Relaxed structures: La2RhSn4

Films of La2RhSn4 with (110) faces were cut to different thicknesses. Each has the bulk's composition, and bare surfaces. Indices refer to the conventional cell of the ordered crystal (Amm2). The in-plane lattice was held at the bulk's, and all atoms relaxed.

La2RhSn4 (Amm2), relaxed in r2SCAN+rVV10:
{"group": "Amm2", "cell": {"a": 4.563, "b": 4.606, "c": 17.748}, "sites": [["La", "2a", 0, 0, 0.9977], ["La", "2b", 0.5, 0, 0.21], ["Rh", "2a", 0, 0, 0.792], ["Sn", "2a", 0, 0, 0.3636], ["Sn", "2a", 0, 0, 0.6473], ["Sn", "2b", 0.5, 0, 0.5425], ["Sn", "2b", 0.5, 0, 0.8631]]}

The (110) surface of La2RhSn4 (Amm2), 4.8 Å film, relaxed in r2SCAN:
21
Lattice="17.8757 0 0 0 6.511 0 0 0 16.2312" pbc="T T F"
Sn 2.742 1.797 6.289
La 8.819 1.754 6.256
Sn 8.419 5.018 6.525
Sn 15.326 2.187 6.721
La 13.603 5.136 6.767
Sn 2.443 5.398 6.985
Rh 12.733 1.68 7.139
La 5.391 0.033 8.116
Sn 10.754 0.033 8.116
Sn 17.576 0.033 8.116
La 0.132 3.289 8.116
Rh 3.892 3.289 8.116
Sn 6.488 3.289 8.116
Sn 10.842 3.289 8.116
Rh 12.733 4.898 9.092
Sn 2.443 1.179 9.246
La 13.603 1.441 9.464
Sn 15.326 4.39 9.511
Sn 8.419 1.56 9.706
Sn 2.742 4.781 9.942
La 8.819 4.824 9.975

The (110) surface of La2RhSn4 (Amm2), 4.8 Å film, relaxed in PBEsol:
21
Lattice="17.4195 0 0 0 6.4627 0 0 0 16.2312" pbc="T T F"
La 8.602 1.739 6.265
Sn 2.631 1.781 6.283
Sn 8.229 4.989 6.563
Sn 14.977 2.106 6.654
La 13.319 5.048 6.833
Sn 2.346 5.352 6.983
Rh 12.399 1.643 7.073
La 5.244 0.033 8.116
Sn 10.501 0.033 8.116
Sn 17.042 0.033 8.116
La 0.112 3.264 8.116
Rh 3.755 3.264 8.116
Sn 6.322 3.264 8.116
Sn 10.585 3.264 8.116
Sn 2.346 1.177 9.248
Rh 12.399 4.886 9.158
La 13.319 1.481 9.398
Sn 14.977 4.423 9.577
Sn 8.229 1.54 9.669
Sn 2.631 4.748 9.948
La 8.602 4.79 9.966

The (110) surface of La2RhSn4 (Amm2), 4.8 Å film, relaxed in r2SCAN+rVV10:
21
Lattice="17.7582 0 0 0 6.4818 0 0 0 16.2312" pbc="T T F"
La 8.771 1.748 6.24
Sn 2.719 1.791 6.286
Sn 8.367 5.001 6.538
Sn 15.232 2.155 6.701
La 13.529 5.103 6.776
Sn 2.418 5.374 6.987
Rh 12.644 1.668 7.124
La 5.358 0.033 8.116
Sn 10.687 0.033 8.116
Sn 17.422 0.033 8.116
La 0.126 3.274 8.116
Rh 3.865 3.274 8.116
Sn 6.453 3.274 8.116
Sn 10.771 3.274 8.116
Rh 12.644 4.88 9.107
Sn 2.418 1.174 9.245
La 13.529 1.445 9.456
Sn 15.232 4.393 9.531
Sn 8.367 1.547 9.693
Sn 2.719 4.757 9.945
La 8.771 4.8 9.991

The (110) surface of La2RhSn4 (Amm2), 6.5 Å film, relaxed in r2SCAN:
28
Lattice="17.8757 0 0 0 6.511 0 0 0 17.8468" pbc="T T F"
Sn 15.343 1.91 6.459
Sn 11.114 3.67 6.534
Sn 8.105 4.767 6.535
La 8.748 1.498 6.584
La 14.214 5.081 6.633
Sn 3.121 2.079 7.137
Rh 12.869 1.899 7.309
Sn 11.282 6.381 7.65
Sn 6.024 3.011 7.727
La 0.136 3.296 8.138
Sn 16.835 6.467 8.065
La 5.448 6.283 8.193
Sn 2.144 5.916 8.346
Rh 12.738 4.397 8.766
Rh 3.8 3.825 9.081
Sn 11.082 2.306 9.501
La 14.386 1.938 9.653
La 9.074 4.926 9.709
Sn 7.897 1.755 9.782
Sn 14.962 5.21 10.12
Sn 2.344 1.841 10.197
Rh 3.932 6.323 10.537
Sn 12.059 6.143 10.71
La 5.276 3.14 11.214
La 17.686 0.213 11.263
Sn 17.043 3.454 11.312
Sn 2.176 4.552 11.313
Sn 6.406 6.312 11.388

The (110) surface of La2RhSn4 (Amm2), 6.5 Å film, relaxed in PBEsol:
28
Lattice="17.4195 0 0 0 6.4627 0 0 0 17.8468" pbc="T T F"
Sn 14.998 1.938 6.467
Sn 10.825 3.627 6.478
Sn 7.917 4.76 6.521
La 8.493 1.496 6.57
La 13.868 5.062 6.654
Sn 3.032 2.094 7.157
Rh 12.542 1.853 7.282
Sn 10.957 6.3 7.607
Sn 5.878 3.018 7.763
Sn 16.457 6.442 8.078
La 0.124 3.304 8.182
La 5.32 6.257 8.224
Sn 2.062 5.921 8.381
Rh 12.38 4.322 8.752
Rh 3.67 3.839 9.095
Sn 10.772 2.24 9.466
La 14.03 1.904 9.623
La 8.833 4.857 9.665
Sn 7.748 1.719 9.769
Sn 14.588 5.143 10.083
Sn 2.247 1.861 10.24
Rh 3.832 6.308 10.565
Sn 11.742 6.067 10.69
La 5.158 3.099 11.193
La 17.203 0.202 11.277
Sn 16.627 3.401 11.326
Sn 2.115 4.534 11.369
Sn 6.288 6.223 11.38

The (110) surface of La2RhSn4 (Amm2), 6.5 Å film, relaxed in r2SCAN+rVV10:
28
Lattice="17.7582 0 0 0 6.4818 0 0 0 17.8468" pbc="T T F"
Sn 15.257 1.908 6.458
Sn 11.03 3.666 6.537
Sn 8.051 4.752 6.54
La 8.688 1.489 6.58
La 14.122 5.062 6.631
Sn 3.101 2.075 7.123
Rh 12.787 1.892 7.298
Sn 5.988 3.006 7.741
Sn 11.209 6.352 7.654
La 0.136 3.281 8.139
Sn 16.738 6.438 8.063
La 5.414 6.265 8.2
Sn 2.12 5.901 8.349
Rh 12.642 4.372 8.778
Rh 3.763 3.813 9.069
Sn 10.999 2.284 9.498
La 14.293 1.92 9.647
La 9.015 4.904 9.707
Sn 7.859 1.747 9.784
Sn 14.867 5.179 10.106
Sn 2.329 1.833 10.193
Rh 3.908 6.293 10.549
Sn 11.98 6.11 10.724
La 5.243 3.123 11.216
La 17.568 0.214 11.266
Sn 16.93 3.433 11.307
Sn 2.151 4.519 11.31
Sn 6.377 6.277 11.389

The (110) surface of La2RhSn4 (Amm2), 8.1 Å film, relaxed in r2SCAN+rVV10:
35
Lattice="17.7582 0 0 0 6.4818 0 0 0 19.4624" pbc="T T F"
La 8.954 1.631 6.365
Sn 8.421 4.876 6.418
Sn 15.14 2.08 6.643
Sn 2.671 5.057 6.653
La 13.845 5.265 6.716
Sn 2.533 1.446 6.801
Rh 12.631 1.563 6.894
Sn 11.129 3.495 7.748
Sn 6.473 3.175 7.836
Sn 10.989 0.044 8.093
Sn 16.72 0.069 8.079
La 0.045 3.325 8.16
Rh 3.92 3.321 8.161
La 5.296 6.481 8.38
Sn 2.525 1.67 9.731
Sn 8.447 1.67 9.731
La 13.623 1.67 9.731
Sn 2.455 4.911 9.731
La 8.766 4.911 9.731
Rh 12.204 4.911 9.731
Sn 14.885 4.911 9.731
La 5.296 3.341 11.082
La 0.045 0.015 11.302
Rh 3.92 0.019 11.301
Sn 10.989 3.296 11.37
Sn 16.72 3.271 11.383
Sn 6.473 0.165 11.627
Sn 11.129 6.327 11.714
Rh 12.631 1.777 12.568
Sn 2.533 1.894 12.662
La 13.845 4.557 12.746
Sn 15.14 1.26 12.82
Sn 2.671 4.765 12.81
Sn 8.421 4.946 13.044
La 8.954 1.709 13.097
